Relaxed surfaces of CuTeRb (P4/nmm)

Miller indices refer to the conventional cell with roughly a = 4.5 Å, c = 8.9 Å. A slab's termination, or an adsorbate's site, needn't be the most stable one. Unless it was free, the lattice is the bulk crystal's, which may come from another functional.

A (001) slab (4 Cu, 4 Rb and 4 Te atoms), relaxed in r2SCAN+rVV10:
12
Lattice="4.6414 0 0 0 4.6414 0 0 0 29.2131" pbc="T T F"
Rb 3.481 3.481 7.933
Te 1.16 1.16 9.214
Cu 3.481 1.16 10.619
Cu 1.16 3.481 10.619
Te 3.481 3.481 12.032
Rb 1.16 1.16 13.308
Rb 3.481 3.481 15.905
Te 1.16 1.16 17.181
Cu 3.481 1.16 18.594
Cu 1.16 3.481 18.594
Te 3.481 3.481 19.999
Rb 1.16 1.16 21.28
